Relaxed structures: Zr2CoGe2

Hydrostatic pressure was applied to Zr2CoGe2. The atoms and the lattice relaxed at each pressure.

Zr2CoGe2 (C2/m), relaxed in PBEsol (GPAW):
{"group": "C2/m", "cell": {"a": 9.839, "b": 3.938, "c": 9.554, "beta": 117.39}, "sites": [["Co", "4i", 0.2172, 0.5, 0.8494], ["Ge", "4i", 0.0253, 0.5, 0.3784], ["Ge", "4i", 0.1508, 0.5, 0.0647], ["Zr", "4i", 0.0022, 0, 0.1736], ["Zr", "4i", 0.1853, 0, 0.6068]]}

Zr2CoGe2 (C2/m), at 5 GPa, relaxed in r2SCAN (VASP):
{"group": "C2/m", "cell": {"a": 9.794, "b": 3.923, "c": 9.534, "beta": 117.44}, "sites": [["Co", "4i", 0.218, 0.5, 0.8488], ["Ge", "4i", 0.0238, 0.5, 0.3784], ["Ge", "4i", 0.1512, 0.5, 0.064], ["Zr", "4i", 0.0025, 0, 0.174], ["Zr", "4i", 0.1863, 0, 0.6063]]}

Zr2CoGe2 (C2/m), at 5 GPa, relaxed in PBEsol (GPAW):
{"group": "C2/m", "cell": {"a": 9.749, "b": 3.899, "c": 9.45, "beta": 117.35}, "sites": [["Co", "4i", 0.217, 0.5, 0.8497], ["Ge", "4i", 0.0256, 0.5, 0.379], ["Ge", "4i", 0.1498, 0.5, 0.0646], ["Zr", "4i", 0.0028, 0, 0.1741], ["Zr", "4i", 0.1856, 0, 0.6066]]}

Zr2CoGe2 (C2/m), at 10 GPa, relaxed in r2SCAN (VASP):
{"group": "C2/m", "cell": {"a": 9.714, "b": 3.889, "c": 9.437, "beta": 117.42}, "sites": [["Co", "4i", 0.2179, 0.5, 0.8497], ["Ge", "4i", 0.0239, 0.5, 0.3788], ["Ge", "4i", 0.1501, 0.5, 0.0641], ["Zr", "4i", 0.0029, 0, 0.1745], ["Zr", "4i", 0.1864, 0, 0.6061]]}

Zr2CoGe2 (C2/m), at 10 GPa, relaxed in PBEsol (GPAW):
{"group": "C2/m", "cell": {"a": 9.666, "b": 3.866, "c": 9.361, "beta": 117.31}, "sites": [["Co", "4i", 0.2169, 0.5, 0.8496], ["Ge", "4i", 0.0258, 0.5, 0.3794], ["Ge", "4i", 0.1491, 0.5, 0.0643], ["Zr", "4i", 0.0033, 0, 0.1746], ["Zr", "4i", 0.1857, 0, 0.6065]]}

Zr2CoGe2 (C2/m), at 15 GPa, relaxed in r2SCAN (VASP):
{"group": "C2/m", "cell": {"a": 9.642, "b": 3.858, "c": 9.353, "beta": 117.39}, "sites": [["Co", "4i", 0.2178, 0.5, 0.8502], ["Ge", "4i", 0.024, 0.5, 0.3792], ["Ge", "4i", 0.1492, 0.5, 0.0642], ["Zr", "4i", 0.0032, 0, 0.1749], ["Zr", "4i", 0.1865, 0, 0.6059]]}

Zr2CoGe2 (C2/m), at 15 GPa, relaxed in PBEsol (GPAW):
{"group": "C2/m", "cell": {"a": 9.593, "b": 3.835, "c": 9.282, "beta": 117.27}, "sites": [["Co", "4i", 0.2168, 0.5, 0.8493], ["Ge", "4i", 0.0262, 0.5, 0.3799], ["Ge", "4i", 0.1486, 0.5, 0.0641], ["Zr", "4i", 0.0037, 0, 0.175], ["Zr", "4i", 0.1859, 0, 0.6065]]}

Zr2CoGe2 (C2/m), at 20 GPa, relaxed in r2SCAN (VASP):
{"group": "C2/m", "cell": {"a": 9.575, "b": 3.83, "c": 9.278, "beta": 117.37}, "sites": [["Co", "4i", 0.2177, 0.5, 0.8505], ["Ge", "4i", 0.0242, 0.5, 0.3795], ["Ge", "4i", 0.1485, 0.5, 0.0642], ["Zr", "4i", 0.0036, 0, 0.1753], ["Zr", "4i", 0.1866, 0, 0.6058]]}

Zr2CoGe2 (C2/m), at 20 GPa, relaxed in PBEsol (GPAW):
{"group": "C2/m", "cell": {"a": 9.525, "b": 3.807, "c": 9.211, "beta": 117.22}, "sites": [["Co", "4i", 0.2167, 0.5, 0.849], ["Ge", "4i", 0.0265, 0.5, 0.3803], ["Ge", "4i", 0.1481, 0.5, 0.0638], ["Zr", "4i", 0.0041, 0, 0.1754], ["Zr", "4i", 0.186, 0, 0.6065]]}
